Relaxed point defects in AlSiSe (R-3m)

Each is one defect in a periodic cell, named by the atoms that it adds and removes. Nearby atoms may have rearranged, and its site needn't be the most stable one. Unless it was free, the lattice is the bulk crystal's, which may come from another functional.

Al in place of one Si atom (Al17Se16Si15, charge +1), loosely relaxed in r2SCAN+rVV10:
48
Lattice="1.9011 -9.8786 0 -9.5057 -3.2929 0 0 -4.3905 -11.2196" pbc="T T T"
Se -3.719 -15.254 -9.669
Se -1.894 -11.92 -9.654
Se -7.604 -15.266 -9.552
Se -5.72 -11.992 -9.601
Se -3.828 -8.697 -9.603
Se -7.64 -8.71 -9.439
Se -1.834 -5.407 -9.446
Se -0.001 -8.544 -9.299
Al -3.772 -13.066 -8.55
Al -0.045 -13.036 -8.492
Al -5.682 -9.827 -8.461
Al -1.947 -9.775 -8.466
Al -3.794 -6.519 -8.481
Al -7.51 -6.439 -8.544
Al -7.576 -13.084 -8.445
Al 0.013 -6.355 -8.146
Si -3.809 -13.102 -6.11
Si -7.386 -6.476 -6.141
Si -2.087 -3.196 -6.07
Si -7.601 -13.21 -6.032
Si -5.672 -9.885 -6.026
Si -1.959 -9.841 -6.048
Si -3.796 -6.563 -6.047
Al 0.024 -4.214 -5.816
Si 0.023 -6.616 -5.542
Si -5.649 -14.216 -5.263
Si -0.059 -10.91 -5.268
Si -7.508 -11.05 -5.171
Si -3.797 -10.975 -5.177
Si -5.648 -7.701 -5.228
Si -3.893 -4.384 -5.242
Si -1.976 -7.701 -5.149
Al -0.023 -4.753 -3.137
Al -0.041 -11.086 -2.856
Al -5.708 -7.76 -2.8
Al -7.56 -4.505 -2.85
Al -3.85 -4.456 -2.812
Al -7.564 -11.137 -2.74
Al -3.829 -11.09 -2.74
Al -1.961 -7.846 -2.725
Se -0.001 -2.487 -2.08
Se -7.657 -8.885 -1.811
Se -1.892 -5.581 -1.823
Se 0.007 -8.924 -1.694
Se -5.704 -5.588 -1.673
Se -3.793 -2.289 -1.679
Se -5.702 -12.249 -1.629
Se -3.865 -8.897 -1.634

Al in place of one Si atom (Al17Se16Si15, charge -3), loosely relaxed in r2SCAN+rVV10:
48
Lattice="1.9011 -9.8786 0 -9.5057 -3.2929 0 0 -4.3905 -11.2196" pbc="T T T"
Se -7.485 -8.835 -9.763
Se -7.611 -15.2 -9.745
Se -2.042 -5.543 -9.744
Se -3.912 -15.387 -9.461
Se -5.664 -12.065 -9.532
Se -1.821 -12.093 -9.464
Se -3.785 -8.779 -9.535
Se -0.013 -8.64 -9.47
Al -3.729 -13.205 -8.482
Al -7.637 -13.119 -8.527
Al -5.703 -9.861 -8.51
Al -1.838 -9.889 -8.482
Al -3.875 -6.542 -8.522
Al 0.438 -13.423 -8.425
Al -8.19 -6.904 -8.359
Al -0.015 -6.07 -8.432
Si -7.597 -13.196 -6.082
Si -5.718 -9.865 -6.07
Si -3.77 -6.572 -6.08
Si -3.809 -13.157 -6.039
Si -1.91 -9.853 -6.04
Si -7.575 -6.584 -6.022
Si 0.016 -6.6 -6.049
Si -1.916 -3.287 -6.047
Si -5.694 -14.277 -5.271
Si -7.603 -11.002 -5.275
Si -3.81 -10.96 -5.263
Si -0.01 -10.979 -5.272
Si -5.669 -7.668 -5.27
Si -1.882 -7.667 -5.257
Si -3.802 -4.381 -5.257
Al 0.001 -4.393 -5.107
Al -7.589 -10.967 -2.843
Al -3.804 -10.979 -2.841
Al 0.027 -10.99 -2.845
Al -5.7 -7.713 -2.839
Al -1.909 -7.655 -2.824
Al -7.632 -4.417 -2.842
Al -3.775 -4.435 -2.832
Al -0.014 -4.407 -2.644
Se -3.797 -2.214 -1.759
Se -5.682 -12.091 -1.733
Se -3.785 -8.807 -1.706
Se 0.008 -8.777 -1.748
Se -5.71 -5.511 -1.739
Se -7.534 -8.825 -1.631
Se -1.965 -5.54 -1.568
Se -0.003 -2.133 -1.613

Al in place of one Se atom (Al17Se15Si16, charge +1), relaxed in r2SCAN+rVV10:
48
Lattice="1.9011 -9.8786 0 -9.5057 -3.2929 0 0 -4.3905 -11.2196" pbc="T T T"
Se -4.109 -8.664 -9.676
Se -2.146 -5.258 -9.686
Se -7.683 -15.292 -9.607
Se -3.922 -15.286 -9.638
Se -5.791 -12.034 -9.609
Se -2.003 -11.85 -9.572
Se -7.848 -8.796 -9.576
Al -2.22 -9.618 -8.58
Al -0.386 -6.43 -8.583
Al -3.878 -13.104 -8.515
Al -0.113 -12.982 -8.499
Al -5.916 -9.864 -8.505
Al -7.695 -6.539 -8.523
Al -3.929 -6.498 -8.536
Al -7.438 -13.254 -8.308
Al -0.068 -8.734 -7.635
Si -3.745 -13.226 -6.077
Si -5.669 -9.903 -6.086
Si -7.53 -6.605 -6.085
Si -3.756 -6.61 -6.104
Si -1.864 -3.31 -6.08
Si -1.811 -9.894 -6.049
Si 0.067 -6.662 -6.045
Si -7.392 -13.289 -5.893
Si -3.76 -11.023 -5.316
Si -5.643 -7.719 -5.264
Si -3.741 -4.428 -5.255
Si 0.063 -4.41 -5.325
Si -7.509 -11.051 -5.208
Si 0.111 -11.016 -5.217
Si -1.871 -7.699 -5.216
Si -5.523 -14.375 -5.084
Al -3.729 -11.013 -2.853
Al 0.062 -4.458 -2.864
Al -7.53 -11.036 -2.78
Al 0.081 -11.022 -2.789
Al -5.634 -7.727 -2.819
Al -1.84 -7.724 -2.777
Al -3.744 -4.453 -2.81
Al -7.462 -4.489 -2.681
Se -3.744 -2.243 -1.752
Se -5.607 -12.123 -1.711
Se -7.545 -8.82 -1.743
Se -3.737 -8.846 -1.726
Se 0.067 -8.828 -1.704
Se -1.816 -5.521 -1.717
Se 0.074 -2.284 -1.719
Se -5.569 -5.591 -1.615

Al in place of one Se atom (Al17Se15Si16, charge +3), relaxed in r2SCAN+rVV10:
48
Lattice="1.9011 -9.8786 0 -9.5057 -3.2929 0 0 -4.3905 -11.2196" pbc="T T T"
Se -7.621 -15.324 -9.663
Se -3.785 -15.349 -9.689
Se -5.73 -12.049 -9.671
Se -1.886 -12.017 -9.662
Se -7.628 -8.796 -9.655
Se -3.796 -8.763 -9.657
Se -1.894 -5.476 -9.655
Al -3.801 -13.173 -8.579
Al -0.003 -13.135 -8.553
Al -7.576 -6.553 -8.582
Al -5.713 -9.87 -8.547
Al -3.807 -6.567 -8.544
Al -7.368 -13.286 -8.429
Al -2.147 -9.986 -8.422
Al -0.013 -6.274 -8.406
Al 0.01 -8.799 -7.116
Si -3.774 -13.186 -6.13
Si -5.7 -9.867 -6.114
Si -7.573 -6.6 -6.135
Si -3.824 -6.574 -6.117
Si -1.92 -3.303 -6.123
Si -7.486 -13.236 -5.979
Si -2 -9.909 -5.974
Si -0.015 -6.51 -5.965
Si -7.577 -10.976 -5.251
Si 0.004 -10.999 -5.271
Si -5.694 -7.692 -5.263
Si -3.796 -4.4 -5.26
Si -5.572 -14.346 -5.2
Si -3.897 -11.052 -5.206
Si -1.949 -7.662 -5.24
Si 0.014 -4.28 -5.237
Al -7.614 -11.004 -2.783
Al -3.812 -11.001 -2.76
Al 0 -10.977 -2.802
Al -5.702 -7.693 -2.819
Al -1.904 -7.702 -2.777
Al -7.569 -4.43 -2.757
Al -3.804 -4.419 -2.818
Al 0.005 -4.4 -2.794
Se -5.714 -12.107 -1.71
Se -7.602 -8.803 -1.742
Se -3.804 -8.8 -1.727
Se -0.004 -8.801 -1.721
Se -5.676 -5.523 -1.686
Se -1.885 -5.503 -1.735
Se -3.786 -2.22 -1.746
Se -0.003 -2.207 -1.736

Al in place of one Se atom (Al17Se15Si16, charge -3), relaxed in r2SCAN+rVV10:
48
Lattice="1.9011 -9.8786 0 -9.5057 -3.2929 0 0 -4.3905 -11.2196" pbc="T T T"
Al -0.052 -8.691 -10.277
Se -7.603 -15.351 -9.459
Se -3.85 -15.334 -9.466
Se -5.713 -12.069 -9.45
Se -1.935 -12.058 -9.46
Se -3.842 -8.765 -9.444
Se -7.634 -8.733 -9.442
Se -1.932 -5.444 -9.443
Al -7.996 -12.937 -8.562
Al -1.549 -9.665 -8.543
Al -0.008 -6.94 -8.508
Al -3.812 -6.573 -8.454
Al -3.81 -13.119 -8.419
Al -0.019 -13.136 -8.445
Al -5.737 -9.861 -8.449
Al -7.654 -6.58 -8.401
Si -7.631 -13.158 -6.11
Si -1.884 -9.883 -6.072
Si -3.812 -13.169 -5.989
Si -5.721 -9.882 -6.005
Si -7.623 -6.572 -5.965
Si -3.8 -6.583 -6.016
Si -0.002 -6.571 -6.041
Si -1.898 -3.272 -5.997
Si -5.75 -14.233 -5.22
Si -7.624 -10.995 -5.21
Si -3.79 -10.96 -5.218
Si 0.004 -10.952 -5.198
Si -5.702 -7.681 -5.203
Si -1.89 -7.697 -5.224
Si -3.798 -4.387 -5.203
Si -0.016 -4.398 -5.16
Al -7.607 -11.01 -2.802
Al -3.803 -10.991 -2.801
Al 0.014 -10.965 -2.785
Al -5.693 -7.693 -2.791
Al -1.918 -7.706 -2.816
Al -7.65 -4.374 -2.791
Al -3.812 -4.411 -2.79
Al -0.016 -4.392 -2.73
Se -5.701 -12.075 -1.653
Se -7.583 -8.814 -1.703
Se -3.802 -8.806 -1.673
Se -0.011 -8.778 -1.663
Se -5.721 -5.494 -1.692
Se -1.93 -5.526 -1.672
Se -3.799 -2.209 -1.686
Se 0.001 -2.195 -1.614

Al in place of one Se atom (Al17Se15Si16, charge +2, atomic moments summing to 0.3 μB), relaxed in r2SCAN+rVV10:
48
Lattice="1.9011 -9.8786 0 -9.5057 -3.2929 0 0 -4.3905 -11.2196" pbc="T T T"
Se -3.847 -15.315 -9.659
Se -5.739 -12.039 -9.657
Se -3.924 -8.712 -9.671
Se -1.995 -5.392 -9.668
Se -7.64 -15.314 -9.647
Se -1.927 -11.937 -9.617
Se -7.722 -8.802 -9.607
Al -3.831 -13.131 -8.545
Al -0.044 -13.071 -8.54
Al -5.787 -9.867 -8.537
Al -2.14 -9.795 -8.491
Al -7.633 -6.544 -8.549
Al -3.861 -6.533 -8.544
Al -0.171 -6.383 -8.472
Al -7.386 -13.267 -8.395
Al 0.014 -8.79 -7.309
Si -3.772 -13.206 -6.097
Si -5.688 -9.883 -6.105
Si -7.555 -6.594 -6.104
Si -3.796 -6.588 -6.112
Si -1.899 -3.304 -6.112
Si -7.436 -13.262 -5.963
Si -1.95 -9.909 -6.017
Si 0.01 -6.558 -5.997
Si -7.557 -11.01 -5.254
Si 0.043 -10.994 -5.279
Si -5.673 -7.704 -5.263
Si -3.775 -4.41 -5.258
Si 0.032 -4.323 -5.264
Si -3.852 -11.045 -5.232
Si -1.917 -7.684 -5.235
Si -5.556 -14.357 -5.124
Al -7.584 -11.025 -2.796
Al -3.789 -11.015 -2.786
Al 0.035 -10.993 -2.821
Al -5.669 -7.704 -2.818
Al -1.88 -7.713 -2.782
Al -3.785 -4.439 -2.814
Al 0.027 -4.424 -2.819
Al -7.525 -4.456 -2.704
Se -7.575 -8.818 -1.753
Se -3.761 -2.231 -1.759
Se -5.683 -12.113 -1.694
Se -3.776 -8.823 -1.724
Se 0.022 -8.818 -1.723
Se -1.858 -5.513 -1.729
Se 0.017 -2.239 -1.725
Se -5.633 -5.554 -1.638

Al in place of one Se atom (Al17Se15Si16, charge -2, atomic moments summing to 0.3 μB), relaxed in r2SCAN+rVV10:
48
Lattice="1.9011 -9.8786 0 -9.5057 -3.2929 0 0 -4.3905 -11.2196" pbc="T T T"
Al -0.028 -8.734 -9.907
Se -7.583 -15.401 -9.496
Se -3.834 -15.332 -9.484
Se -5.649 -12.061 -9.488
Se -1.955 -12.094 -9.501
Se -7.602 -8.692 -9.508
Se -3.897 -8.749 -9.498
Se -1.971 -5.391 -9.506
Al -7.749 -13.078 -8.551
Al -1.798 -9.788 -8.557
Al -0.021 -6.674 -8.568
Al -3.81 -6.566 -8.454
Al -3.799 -13.147 -8.401
Al -0.026 -13.114 -8.44
Al -5.755 -9.862 -8.45
Al -7.617 -6.571 -8.402
Si -7.61 -13.167 -6.074
Si -1.911 -9.879 -6.076
Si -0.008 -6.565 -6.084
Si -3.813 -13.174 -5.971
Si -5.725 -9.882 -6.01
Si -7.615 -6.575 -5.972
Si -3.804 -6.582 -6.014
Si -1.906 -3.27 -5.998
Si -5.733 -14.255 -5.183
Si -7.636 -10.982 -5.231
Si -3.802 -10.964 -5.211
Si -0.008 -10.947 -5.215
Si -5.704 -7.685 -5.198
Si -1.886 -7.689 -5.245
Si -3.798 -4.392 -5.19
Si -0.014 -4.398 -5.19
Al -7.621 -10.996 -2.809
Al -3.812 -10.988 -2.793
Al -0.011 -10.969 -2.794
Al -5.698 -7.692 -2.776
Al -1.905 -7.703 -2.821
Al -7.623 -4.387 -2.76
Al -3.809 -4.408 -2.767
Al -0.011 -4.398 -2.762
Se -5.713 -12.067 -1.664
Se -7.598 -8.805 -1.684
Se -3.795 -8.799 -1.679
Se -0.009 -8.784 -1.674
Se -5.712 -5.502 -1.66
Se -1.908 -5.521 -1.669
Se -3.807 -2.206 -1.678
Se -0.013 -2.202 -1.65

Si in place of one Al atom (Al15Se16Si17, charge -1), relaxed in r2SCAN+rVV10:
48
Lattice="1.9011 -9.8786 0 -9.5057 -3.2929 0 0 -4.3905 -11.2196" pbc="T T T"
Se -7.588 -15.347 -9.575
Se -5.718 -12.054 -9.559
Se -1.93 -12.035 -9.616
Se -1.902 -5.499 -9.564
Se -3.823 -15.354 -9.508
Se -7.615 -8.769 -9.519
Se -3.815 -8.76 -9.543
Se -0.012 -8.753 -9.517
Al -0.021 -13.144 -8.555
Al -3.807 -13.138 -8.452
Al -7.606 -13.164 -8.443
Al -5.699 -9.876 -8.432
Al -1.913 -9.869 -8.442
Al -7.628 -6.582 -8.406
Al -3.803 -6.571 -8.427
Al -0.005 -6.563 -8.402
Si -1.936 -3.275 -6.149
Si -7.612 -13.17 -6.012
Si -3.804 -13.16 -6.021
Si -5.703 -9.88 -6.006
Si -1.913 -9.88 -6.011
Si -7.606 -6.586 -5.969
Si -3.807 -6.581 -6
Si -0.002 -6.587 -5.966
Si -5.703 -14.26 -5.204
Si -7.593 -10.984 -5.176
Si -3.803 -10.979 -5.18
Si -0.008 -10.999 -5.225
Si -5.695 -7.692 -5.175
Si -1.91 -7.688 -5.19
Si -3.788 -4.373 -5.225
Si -0.05 -4.365 -5.25
Si -1.047 -3.806 -3.19
Al -0.021 -11.167 -2.776
Al -1.849 -7.712 -2.759
Al -7.556 -4.44 -2.775
Al -3.643 -4.289 -2.775
Al -3.81 -10.989 -2.733
Al -7.587 -10.937 -2.732
Al -5.74 -7.733 -2.732
Se -5.62 -5.484 -1.751
Se -5.695 -12.134 -1.684
Se 0.03 -8.868 -1.745
Se -7.567 -8.814 -1.72
Se -3.764 -8.784 -1.687
Se 0.067 -2.27 -1.676
Se -1.815 -5.532 -1.648
Se -3.863 -2.168 -1.56

Si in place of one Al atom (Al15Se16Si17, charge -3), loosely relaxed in r2SCAN+rVV10:
48
Lattice="1.9011 -9.8786 0 -9.5057 -3.2929 0 0 -4.3905 -11.2196" pbc="T T T"
Se -7.589 -15.326 -9.569
Se -3.765 -15.302 -9.597
Se -5.71 -12.03 -9.557
Se -1.932 -12.007 -9.561
Se -7.622 -8.764 -9.552
Se -1.901 -5.487 -9.565
Se -3.841 -8.722 -9.521
Se -0.011 -8.72 -9.52
Al -0.032 -13.138 -8.539
Al -7.559 -6.554 -8.483
Al -7.61 -13.137 -8.443
Al -3.797 -13.133 -8.447
Al -5.711 -9.848 -8.424
Al -1.912 -9.815 -8.409
Al -3.812 -6.535 -8.398
Al -0.007 -6.527 -8.381
Si -1.946 -3.263 -6.172
Si -7.527 -6.545 -6.087
Si -3.764 -13.153 -6.023
Si -7.617 -13.15 -6.016
Si -5.703 -9.868 -6.001
Si -1.893 -9.79 -5.979
Si -3.793 -6.564 -5.973
Si 0.012 -6.497 -5.949
Si -0.016 -11 -5.254
Si 0.016 -4.227 -5.338
Si -5.688 -14.244 -5.249
Si -7.603 -10.959 -5.164
Si -3.777 -10.961 -5.216
Si -5.69 -7.683 -5.159
Si -3.76 -4.364 -5.187
Si -1.88 -7.599 -5.095
Si -0.671 -4.148 -3.096
Al 0.053 -11.302 -2.835
Al -3.791 -11.08 -2.778
Al -7.552 -4.514 -2.823
Al -3.244 -4.325 -2.772
Al -7.595 -10.946 -2.714
Al -5.746 -7.757 -2.693
Al -1.891 -7.637 -2.613
Se 0.044 -8.925 -1.796
Se -5.631 -5.502 -1.843
Se -5.689 -12.197 -1.735
Se -3.795 -8.921 -1.721
Se 0.105 -2.3 -1.686
Se -7.527 -8.866 -1.598
Se -3.809 -2.212 -1.612
Se -2.349 -5.85 -1.138

Si in place of one Al atom (Al15Se16Si17, charge -5), loosely relaxed in r2SCAN+rVV10:
48
Lattice="1.9011 -9.8786 0 -9.5057 -3.2929 0 0 -4.3905 -11.2196" pbc="T T T"
Se -0.02 -8.84 -9.654
Se -3.827 -15.384 -9.554
Se -1.899 -12.164 -9.606
Se -5.726 -12.06 -9.629
Se -7.612 -15.383 -9.496
Se -7.617 -8.787 -9.528
Se -1.934 -5.523 -9.548
Se -3.865 -8.73 -9.445
Al -3.813 -13.172 -8.451
Al -7.616 -13.143 -8.477
Al -1.926 -9.951 -8.508
Al -0.018 -6.664 -8.488
Al -0.055 -13.222 -8.404
Al -5.718 -9.915 -8.405
Al -7.61 -6.602 -8.394
Al -3.832 -6.53 -8.345
Si -3.772 -13.206 -6.056
Si -1.889 -9.874 -6.086
Si -0.02 -6.627 -6.103
Si -7.608 -13.144 -6.044
Si -5.701 -9.882 -5.991
Si -7.583 -6.596 -5.985
Si -1.939 -3.286 -6.027
Si -3.766 -6.561 -5.943
Si -0.016 -4.433 -5.354
Si -3.762 -11.008 -5.281
Si -5.704 -14.258 -5.235
Si -7.623 -10.955 -5.189
Si 0.006 -10.966 -5.206
Si -5.67 -7.686 -5.153
Si -1.87 -7.698 -5.145
Si -3.775 -4.381 -5.097
Si -0.746 -4.879 -3.198
Al -3.699 -10.957 -2.846
Al -7.634 -4.392 -2.786
Al 0.108 -10.899 -2.738
Al -7.61 -10.815 -2.735
Al -5.658 -7.678 -2.694
Al -1.677 -7.134 -2.724
Al -3.175 -4.447 -2.699
Se -5.676 -5.406 -1.858
Se -5.63 -12.016 -1.816
Se -3.67 -8.793 -1.838
Se -7.529 -8.711 -1.655
Se 0.037 -8.67 -1.692
Se -3.704 -2.158 -1.73
Se 0.047 -1.986 -1.613
Se -2.531 -5.824 -0.83

Si in place of one Al atom (Al15Se16Si17, charge -4, atomic moments summing to 0.3 μB), loosely relaxed in r2SCAN+rVV10:
48
Lattice="1.9011 -9.8786 0 -9.5057 -3.2929 0 0 -4.3905 -11.2196" pbc="T T T"
Se -3.807 -15.378 -9.572
Se -5.71 -12.057 -9.58
Se -1.916 -12.126 -9.554
Se -7.621 -8.783 -9.553
Se -0.012 -8.824 -9.646
Se -7.607 -15.374 -9.512
Se -3.855 -8.744 -9.452
Se -1.928 -5.501 -9.549
Al -7.616 -13.147 -8.465
Al -1.901 -9.902 -8.467
Al -0.02 -6.649 -8.496
Al -3.812 -13.198 -8.434
Al -0.042 -13.192 -8.416
Al -5.737 -9.886 -8.41
Al -7.595 -6.595 -8.422
Al -3.818 -6.547 -8.357
Si -0.011 -6.619 -6.101
Si -3.776 -13.207 -6.028
Si -7.609 -13.145 -6.035
Si -5.706 -9.876 -5.995
Si -1.881 -9.858 -6.042
Si -7.567 -6.584 -6.011
Si -3.772 -6.56 -5.956
Si -1.92 -3.281 -6.03
Si 0.013 -4.417 -5.35
Si -3.771 -10.999 -5.269
Si -5.71 -14.26 -5.226
Si -7.621 -10.956 -5.188
Si 0.011 -10.966 -5.194
Si -5.672 -7.681 -5.161
Si -1.875 -7.672 -5.145
Si -3.767 -4.38 -5.113
Si -0.735 -4.896 -3.21
Al -3.732 -10.97 -2.835
Al -7.646 -4.412 -2.779
Al 0.102 -10.917 -2.734
Al -7.614 -10.838 -2.734
Al -5.684 -7.676 -2.702
Al -1.647 -7.188 -2.703
Al -3.186 -4.404 -2.702
Se -5.677 -5.411 -1.863
Se -5.652 -12.037 -1.797
Se -3.695 -8.802 -1.85
Se -7.577 -8.713 -1.695
Se 0.046 -8.703 -1.671
Se -3.718 -2.154 -1.729
Se 0.03 -2.087 -1.665
Se -2.514 -5.821 -0.881

Si in place of one Se atom (Al16Se15Si17, charge -2), relaxed in r2SCAN+rVV10:
48
Lattice="1.9011 -9.8786 0 -9.5057 -3.2929 0 0 -4.3905 -11.2196" pbc="T T T"
Si -0.013 -8.761 -9.868
Se -7.6 -15.389 -9.489
Se -3.832 -15.355 -9.483
Se -5.684 -12.074 -9.488
Se -1.923 -12.093 -9.482
Se -7.609 -8.755 -9.483
Se -3.832 -8.778 -9.496
Se -1.931 -5.468 -9.494
Al -7.812 -13.055 -8.541
Al -1.701 -9.768 -8.535
Al -0.006 -6.804 -8.522
Al -3.805 -6.593 -8.454
Al -3.805 -13.151 -8.413
Al -0.007 -13.174 -8.44
Al -5.713 -9.876 -8.449
Al -7.632 -6.599 -8.409
Si -7.609 -13.186 -6.085
Si -1.899 -9.9 -6.072
Si -0.002 -6.58 -6.058
Si -3.807 -13.191 -5.986
Si -5.714 -9.897 -6.013
Si -7.614 -6.597 -5.976
Si -3.799 -6.6 -6.017
Si -1.895 -3.3 -6
Si -5.73 -14.27 -5.207
Si -7.622 -11.003 -5.23
Si -3.793 -10.982 -5.218
Si 0.003 -10.974 -5.221
Si -5.698 -7.7 -5.204
Si -1.886 -7.71 -5.236
Si -3.796 -4.408 -5.2
Si -0.007 -4.414 -5.169
Al -7.609 -11.009 -2.812
Al -3.799 -11.003 -2.799
Al 0.005 -10.987 -2.802
Al -5.696 -7.713 -2.785
Al -1.902 -7.714 -2.817
Al -7.623 -4.403 -2.785
Al -3.805 -4.423 -2.781
Al -0.007 -4.415 -2.737
Se -5.701 -12.089 -1.68
Se -7.583 -8.828 -1.693
Se -3.79 -8.815 -1.683
Se -0.001 -8.802 -1.683
Se -5.711 -5.516 -1.684
Se -1.92 -5.541 -1.678
Se -3.796 -2.22 -1.689
Se -0.002 -2.202 -1.664

Se in place of one Al atom (Al15Se17Si16, charge +1), relaxed in r2SCAN+rVV10:
48
Lattice="1.9011 -9.8786 0 -9.5057 -3.2929 0 0 -4.3905 -11.2196" pbc="T T T"
Se -5.694 -12.06 -9.561
Se -1.888 -12.032 -9.557
Se -3.802 -8.759 -9.559
Se -7.583 -15.352 -9.538
Se -3.796 -15.348 -9.543
Se -7.602 -8.778 -9.543
Se -0.004 -8.758 -9.546
Se -1.891 -5.484 -9.534
Al 0.018 -13.154 -8.518
Al -7.595 -13.142 -8.462
Al -3.796 -13.148 -8.457
Al -7.586 -6.586 -8.466
Al -5.684 -9.88 -8.45
Al -1.903 -9.84 -8.44
Al -3.808 -6.58 -8.445
Al 0.016 -6.581 -8.447
Si -7.605 -13.157 -6.028
Si -3.801 -13.143 -6.019
Si -5.7 -9.878 -6.018
Si -1.933 -9.859 -6.007
Si 0.013 -6.666 -5.993
Si -7.513 -6.555 -6.008
Si -3.808 -6.587 -6.012
Si -1.973 -3.244 -6.027
Si 0.04 -4.403 -5.546
Si -5.702 -14.245 -5.218
Si -7.565 -10.988 -5.153
Si -3.811 -10.969 -5.169
Si -0.013 -10.916 -5.187
Si -1.922 -7.674 -5.17
Si -3.839 -4.41 -5.168
Si -5.67 -7.712 -5.146
Se -0.983 -3.875 -3.372
Al -7.562 -4.414 -2.796
Al -3.82 -10.993 -2.725
Al -7.581 -10.908 -2.702
Al -0.058 -10.905 -2.741
Al -5.766 -7.772 -2.697
Al -1.889 -7.715 -2.736
Al -3.874 -4.416 -2.703
Se -5.707 -12.146 -1.654
Se -7.618 -8.796 -1.691
Se -0.022 -2.231 -1.743
Se -3.776 -8.796 -1.642
Se 0.011 -8.764 -1.628
Se -5.738 -5.534 -1.64
Se -1.908 -5.507 -1.617
Se -3.808 -2.205 -1.638

Se in place of one Al atom (Al15Se17Si16, charge -1), loosely relaxed in r2SCAN+rVV10:
48
Lattice="1.9011 -9.8786 0 -9.5057 -3.2929 0 0 -4.3905 -11.2196" pbc="T T T"
Se -7.609 -15.342 -9.551
Se -5.725 -12.027 -9.563
Se -1.95 -12.033 -9.644
Se -3.841 -8.755 -9.559
Se -1.933 -5.486 -9.553
Se -3.849 -15.361 -9.516
Se -7.638 -8.749 -9.509
Se -0.024 -8.722 -9.54
Al -0.057 -13.13 -8.557
Al -7.621 -13.132 -8.463
Al -3.817 -13.136 -8.481
Al -1.924 -9.861 -8.484
Al -5.721 -9.856 -8.427
Al -7.649 -6.574 -8.383
Al -3.837 -6.575 -8.435
Al -0.029 -6.543 -8.395
Si -1.985 -3.244 -6.157
Si -3.805 -13.152 -6.057
Si -1.92 -9.88 -6.059
Si -7.632 -13.13 -6.033
Si -5.718 -9.868 -6
Si -3.848 -6.579 -6.012
Si -0.023 -6.57 -5.95
Si -7.629 -6.575 -5.94
Si -0.122 -4.324 -5.286
Si -5.716 -14.224 -5.244
Si -3.802 -10.976 -5.213
Si -0.016 -10.973 -5.244
Si -1.942 -7.696 -5.234
Si -3.81 -4.372 -5.24
Si -7.606 -10.955 -5.146
Si -5.723 -7.694 -5.139
Se -0.646 -4.046 -2.958
Al -3.745 -11.022 -2.775
Al 0.083 -11.029 -2.798
Al -1.918 -7.801 -2.813
Al -3.705 -4.436 -2.799
Al -7.522 -4.329 -2.824
Al -7.547 -10.901 -2.687
Al -5.748 -7.777 -2.683
Se 0.013 -8.798 -1.752
Se -5.688 -5.492 -1.766
Se -5.612 -12.081 -1.683
Se -3.763 -8.876 -1.687
Se -3.727 -2.24 -1.696
Se -2.133 -5.795 -1.594
Se 0.142 -1.872 -1.61
Se -7.46 -8.873 -1.519

Se in place of one Al atom (Al15Se17Si16, charge -3), relaxed in r2SCAN+rVV10:
48
Lattice="1.9011 -9.8786 0 -9.5057 -3.2929 0 0 -4.3905 -11.2196" pbc="T T T"
Se -7.634 -15.35 -9.574
Se -3.788 -15.31 -9.649
Se -1.963 -12.012 -9.619
Se -0.004 -8.738 -9.55
Se -5.719 -12.053 -9.524
Se -7.576 -8.767 -9.509
Se -3.833 -8.75 -9.535
Se -1.962 -5.488 -9.483
Al -0.083 -13.122 -8.518
Al -1.901 -9.84 -8.451
Al -7.572 -6.531 -8.53
Al -7.629 -13.162 -8.43
Al -3.805 -13.155 -8.44
Al -5.697 -9.867 -8.397
Al -3.878 -6.565 -8.415
Al -0.002 -6.551 -8.409
Si -7.559 -6.519 -6.141
Si -2.023 -3.232 -6.134
Si -7.633 -13.169 -6.009
Si -3.822 -13.169 -6.004
Si -5.726 -9.883 -5.99
Si -1.887 -9.831 -6.028
Si -3.881 -6.583 -6.001
Si -0.007 -6.543 -5.978
Si -0.032 -4.251 -5.479
Si -5.73 -14.264 -5.177
Si -7.622 -10.977 -5.152
Si -3.778 -10.96 -5.249
Si -0.024 -10.975 -5.177
Si -5.769 -7.695 -5.159
Si -1.939 -7.632 -5.215
Si -3.828 -4.397 -5.177
Se -0.029 -3.487 -3.324
Al -3.745 -11.045 -2.829
Al -1.921 -7.62 -2.765
Al 0.258 -11.324 -2.739
Al -7.576 -10.994 -2.682
Al -5.824 -7.842 -2.691
Al -7.897 -4.737 -2.74
Al -3.817 -4.545 -2.715
Se -5.599 -12.194 -1.875
Se -0.058 -8.835 -1.867
Se -3.777 -8.871 -1.784
Se -5.817 -5.602 -1.74
Se -3.762 -2.297 -1.749
Se -2.102 -5.635 -1.552
Se -7.509 -8.964 -1.516
Se -0.021 -1.53 -0.989

Se in place of one Al atom (Al15Se17Si16, charge -2, atomic moments summing to 0.6 μB), relaxed in r2SCAN+rVV10:
48
Lattice="1.9011 -9.8786 0 -9.5057 -3.2929 0 0 -4.3905 -11.2196" pbc="T T T"
Se -7.608 -15.342 -9.584
Se -3.829 -15.343 -9.55
Se -1.996 -12.027 -9.607
Se -0.025 -8.763 -9.574
Se -1.952 -5.488 -9.566
Se -5.725 -12.047 -9.544
Se -7.608 -8.759 -9.521
Se -3.829 -8.752 -9.522
Al -0.074 -13.12 -8.597
Al -7.63 -13.151 -8.457
Al -0.025 -6.574 -8.464
Al -3.835 -13.158 -8.423
Al -5.712 -9.866 -8.417
Al -1.91 -9.855 -8.434
Al -7.627 -6.563 -8.434
Al -3.841 -6.564 -8.42
Si -2.02 -3.224 -6.223
Si -3.834 -13.188 -5.989
Si -7.632 -13.142 -6.027
Si -5.721 -9.869 -6.001
Si -1.901 -9.846 -5.997
Si -7.617 -6.568 -6.011
Si -3.846 -6.575 -6.003
Si -0.021 -6.596 -6.039
Si -0.125 -4.335 -5.474
Si -5.759 -14.263 -5.172
Si -7.618 -10.955 -5.162
Si -3.8 -10.977 -5.229
Si -0.003 -10.989 -5.219
Si -5.734 -7.689 -5.151
Si -1.929 -7.643 -5.179
Si -3.793 -4.373 -5.224
Se -0.612 -4.068 -3.265
Al 0.168 -11.128 -2.76
Al -3.732 -11.023 -2.806
Al -3.559 -4.441 -2.782
Al -7.563 -10.887 -2.695
Al -5.758 -7.761 -2.689
Al -1.898 -7.652 -2.721
Al -7.638 -4.413 -2.715
Se 0.018 -8.801 -1.787
Se -5.664 -5.484 -1.813
Se -5.612 -12.067 -1.74
Se -3.761 -8.871 -1.743
Se -3.728 -2.233 -1.718
Se -7.477 -8.853 -1.535
Se -2.193 -5.758 -1.345
Se 0.088 -1.822 -1.335
